Relaxed structures: I4/mcm Mo5Si3(110) on Fm-3m Al(111)

1 cell of Mo5Si3(110) on 5 of Al(111), with [001] along [1-21]; the film is strained by +3.2% and −0.4% in the plane and −1.0% along its normal. The learned potential PET-MAD placed the film on the substrate, for up to three pairs of terminations. DFT then relaxed up to 6 Å on each side of the interface, with the rest of the substrate held and the rest of the film rigid, and the same atoms of each slab alone.

The interface (30 Al, 20 Mo and 12 Si atoms), relaxed in r2SCAN+rVV10:
62
Lattice="0 4.8717 0 -7.0317 -2.4359 0 0 0 40.32" pbc="T T F"
Al -5.627 -1.633 7.264
Al -4.221 0.803 7.264
Al -1.408 0.803 7.264
Al -2.814 3.239 7.264
Al -0.002 3.239 7.264
Al -7.03 -0.816 9.583
Al -4.217 -0.816 9.583
Al -5.624 1.62 9.583
Al -2.811 1.62 9.583
Al -1.405 4.056 9.583
Al -5.625 0 11.879
Al -2.813 0 11.879
Al 0 0 11.879
Al -4.219 2.436 11.879
Al -1.406 2.436 11.879
Al -5.625 -1.624 14.176
Al -4.219 0.812 14.176
Al -1.406 0.812 14.176
Al -2.813 3.248 14.176
Al 0 3.248 14.176
Al -5.644 1.633 16.442
Al -2.795 1.632 16.443
Al -4.216 -0.802 16.471
Al -1.358 4.046 16.646
Al -0.058 1.614 16.657
Al -4.213 2.458 18.63
Al -5.574 0.004 18.716
Al -2.84 0.01 18.734
Al -1.019 2.963 19.333
Al -0.362 0.527 19.362
Si -4.215 -0.769 20.818
Mo -5.613 1.672 20.755
Mo -2.803 1.712 20.756
Mo -6.714 -0.677 21.713
Mo -1.712 4.182 21.705
Mo -4.208 0.505 23.09
Si -1.87 1.749 23.055
Si -6.557 1.756 23.053
Mo -4.216 2.963 23.105
Mo -6.701 -0.688 24.347
Mo -1.728 4.18 24.347
Si -4.214 -0.683 25.345
Mo -5.638 1.722 25.415
Mo -2.789 1.756 25.418
Si -0.697 0.526 26.412
Si -0.698 2.961 26.408
Mo -5.62 -0.693 27.402
Mo -2.806 -0.696 27.402
Si -4.21 1.741 27.512
Mo -6.687 1.742 28.436
Mo -1.739 1.74 28.438
Si -6.579 -0.7 29.777
Mo -4.215 0.524 29.764
Mo -4.212 2.957 29.763
Si -1.847 4.18 29.777
Mo -6.64 1.741 31.134
Mo -1.784 1.743 31.138
Mo -5.583 -0.694 32.11
Mo -2.834 -0.7 32.114
Si -4.211 1.74 32.12
Si -0.696 0.525 33.109
Si -0.688 2.961 33.116

The strained slab of I4/mcm Mo5Si3(110) alone (20 Mo and 12 Si atoms), relaxed in r2SCAN+rVV10:
32
Lattice="0 4.8717 0 -7.0317 -2.4359 0 0 0 25.6" pbc="T T F"
Si -4.206 -0.678 6.53
Mo -5.421 1.761 6.75
Mo -2.993 1.755 6.75
Mo -6.643 -0.656 7.687
Mo -1.77 4.172 7.687
Si -6.568 1.766 8.929
Si -1.845 1.75 8.928
Mo -4.199 0.531 8.984
Mo -4.214 2.986 8.984
Mo -6.69 -0.67 10.241
Mo -1.723 4.186 10.241
Si -4.207 -0.678 11.252
Mo -5.633 1.754 11.308
Mo -2.78 1.762 11.307
Si -0.691 0.542 12.322
Si -0.692 2.977 12.318
Mo -5.614 -0.678 13.312
Mo -2.8 -0.681 13.312
Si -4.204 1.756 13.422
Mo -6.681 1.757 14.347
Mo -1.732 1.756 14.348
Si -6.573 -0.684 15.687
Mo -4.208 0.54 15.674
Mo -4.206 2.973 15.673
Si -1.84 4.196 15.687
Mo -6.633 1.757 17.044
Mo -1.778 1.758 17.048
Mo -5.577 -0.679 18.02
Mo -2.828 -0.684 18.024
Si -4.205 1.756 18.03
Si -0.69 0.54 19.019
Si -0.682 2.977 19.026

The interface (30 Al, 20 Mo and 12 Si atoms), relaxed in r2SCAN+rVV10:
62
Lattice="0 4.8717 0 -7.0317 -2.4359 0 0 0 40.32" pbc="T T F"
Al -5.627 -1.633 7.09
Al -4.221 0.803 7.09
Al -1.408 0.803 7.09
Al -2.814 3.239 7.09
Al -0.002 3.239 7.09
Al -7.03 -0.816 9.409
Al -4.217 -0.816 9.409
Al -5.624 1.62 9.409
Al -2.811 1.62 9.409
Al -1.405 4.056 9.409
Al -5.625 0 11.705
Al -2.813 0 11.705
Al 0 0 11.705
Al -4.219 2.436 11.705
Al -1.406 2.436 11.705
Al -5.625 -1.624 14.002
Al -4.219 0.812 14.002
Al -1.406 0.812 14.002
Al -2.813 3.248 14.002
Al 0 3.248 14.002
Al -5.579 1.588 16.289
Al -0.027 1.698 16.306
Al -1.438 4.068 16.331
Al -4.238 -0.843 16.403
Al -2.79 1.647 16.394
Al -6.841 -2.309 18.369
Al -2.834 0.015 18.598
Al -5.617 0.073 18.727
Al -4.154 2.451 18.792
Al -1.228 2.209 19.731
Si -1.09 -0.234 20.339
Mo -5.952 -1.462 20.965
Si -4.592 1.007 21.067
Mo -3.228 3.506 21.054
Mo -0.003 3.384 22.146
Mo -2.144 1.064 22.159
Si -6.914 -1.459 23.399
Mo -4.589 -0.207 23.42
Mo -4.596 2.214 23.416
Si -2.255 3.463 23.422
Mo -2.098 1.009 24.754
Mo -0.041 3.437 24.757
Si -4.59 1.006 25.684
Mo -6 -1.429 25.798
Mo -3.189 3.441 25.794
Si -1.082 -0.209 26.785
Si -1.08 2.227 26.789
Mo -6.003 1.008 27.779
Mo -3.19 1.004 27.779
Si -4.593 -1.43 27.89
Mo -0.039 1.008 28.824
Mo -2.12 3.441 28.826
Mo -4.608 -0.219 30.139
Si -6.964 0.978 30.144
Si -2.23 1.031 30.141
Mo -4.588 2.229 30.142
Mo -0.002 0.908 31.506
Mo -2.157 3.547 31.51
Mo -5.974 0.97 32.424
Mo -3.202 1.036 32.426
Si -4.593 -1.429 32.482
Si -1.078 2.229 33.336

The strained slab of I4/mcm Mo5Si3(110) alone (20 Mo and 12 Si atoms), relaxed in r2SCAN+rVV10:
32
Lattice="0 4.8717 0 -7.0317 -2.4359 0 0 0 26.88" pbc="T T F"
Si -1.073 -0.214 6.887
Si -4.59 1.001 7.674
Mo -5.983 -1.493 7.836
Mo -3.193 3.495 7.834
Mo -2.095 1.108 8.753
Mo -0.054 3.331 8.755
Si -6.927 -1.467 10.095
Mo -4.576 -0.195 10.069
Mo -4.607 2.199 10.068
Si -2.255 3.471 10.093
Mo -2.112 1.009 11.374
Mo -0.038 3.432 11.375
Si -4.591 1.002 12.349
Mo -5.996 -1.433 12.448
Mo -3.184 3.437 12.444
Si -1.077 -0.214 13.435
Si -1.076 2.222 13.439
Mo -5.999 1.003 14.43
Mo -3.185 1 14.429
Si -4.589 -1.435 14.54
Mo -0.035 1.003 15.474
Mo -2.116 3.437 15.476
Mo -4.603 -0.223 16.789
Si -6.96 0.973 16.794
Si -2.226 1.026 16.791
Mo -4.583 2.225 16.792
Mo -7.029 -1.533 18.157
Mo -2.153 3.542 18.16
Si -4.589 -1.434 19.132
Mo -5.97 0.965 19.074
Mo -3.197 1.032 19.076
Si -1.074 2.224 19.987

The interface (30 Al, 20 Mo and 12 Si atoms), relaxed in r2SCAN+rVV10:
62
Lattice="0 4.8717 0 -7.0317 -2.4359 0 0 0 40.32" pbc="T T F"
Al -5.627 -1.633 7.377
Al -4.221 0.803 7.377
Al -1.408 0.803 7.377
Al -2.814 3.239 7.377
Al -0.002 3.239 7.377
Al -7.03 -0.816 9.695
Al -4.217 -0.816 9.695
Al -5.624 1.62 9.695
Al -2.811 1.62 9.695
Al -1.405 4.056 9.695
Al -5.625 0 11.992
Al -2.813 0 11.992
Al 0 0 11.992
Al -4.219 2.436 11.992
Al -1.406 2.436 11.992
Al -5.625 -1.624 14.289
Al -4.219 0.812 14.289
Al -1.406 0.812 14.289
Al -2.813 3.248 14.289
Al 0 3.248 14.289
Al -4.266 -0.769 16.586
Al -5.667 1.587 16.628
Al -2.792 1.663 16.576
Al -1.385 4.021 16.626
Al -0.011 1.593 16.815
Al -2.713 0.102 18.736
Al -4.335 2.53 18.735
Al -0.009 4.844 19.137
Al -5.629 0.018 19.232
Al -1.427 2.454 19.234
Si -3.532 -0.869 20.808
Si -3.535 1.569 20.817
Mo -1.396 0.418 21.492
Mo -5.678 2.878 21.492
Si -0.016 2.864 21.571
Mo -4.643 0.407 22.701
Mo -2.425 2.851 22.704
Mo -0.03 1.642 23.934
Mo -0.011 4.063 23.934
Si -2.345 0.403 23.951
Si -4.725 2.85 23.95
Mo -4.566 0.409 25.308
Mo -2.507 2.849 25.31
Si -0.021 2.846 26.221
Mo -1.426 0.41 26.332
Mo -5.646 2.844 26.328
Si -3.539 -0.807 27.319
Si -3.538 1.63 27.323
Mo -5.638 0.411 28.317
Mo -1.434 2.847 28.317
Si -0.019 0.411 28.387
Mo -2.483 0.41 29.364
Mo -4.588 2.846 29.365
Si -4.667 0.409 30.689
Mo -0.022 1.622 30.66
Si -2.407 2.847 30.692
Mo -0.021 4.072 30.66
Mo -2.391 0.41 31.97
Mo -4.68 2.845 31.971
Mo -5.831 0.408 32.856
Mo -1.236 2.842 32.856
Si -0.018 0.406 33.069

The strained slab of I4/mcm Mo5Si3(110) alone (20 Mo and 12 Si atoms), relaxed in r2SCAN+rVV10:
32
Lattice="0 4.8717 0 -7.0317 -2.4359 0 0 0 25.6" pbc="T T F"
Si -3.545 -0.781 6.6
Si -3.544 1.655 6.626
Si -0.03 2.873 7.518
Mo -1.395 0.414 7.613
Mo -5.695 2.895 7.613
Mo -4.643 0.417 8.584
Mo -2.448 2.893 8.584
Si -2.374 0.44 9.915
Mo -0.038 1.669 9.914
Si -4.717 2.87 9.914
Mo -0.022 4.076 9.913
Mo -4.574 0.426 11.227
Mo -2.518 2.884 11.229
Si -0.031 2.873 12.178
Mo -1.435 0.437 12.29
Mo -5.656 2.871 12.285
Si -3.548 -0.78 13.276
Si -3.547 1.657 13.281
Mo -5.648 0.437 14.274
Si -0.029 0.438 14.344
Mo -1.443 2.873 14.274
Mo -2.493 0.437 15.321
Mo -4.598 2.872 15.322
Si -4.677 0.436 16.646
Mo -0.032 1.649 16.617
Si -2.417 2.873 16.649
Mo -0.031 4.098 16.617
Mo -2.401 0.437 17.927
Mo -4.69 2.871 17.928
Mo -5.841 0.435 18.813
Mo -1.245 2.869 18.813
Si -0.027 0.432 19.026
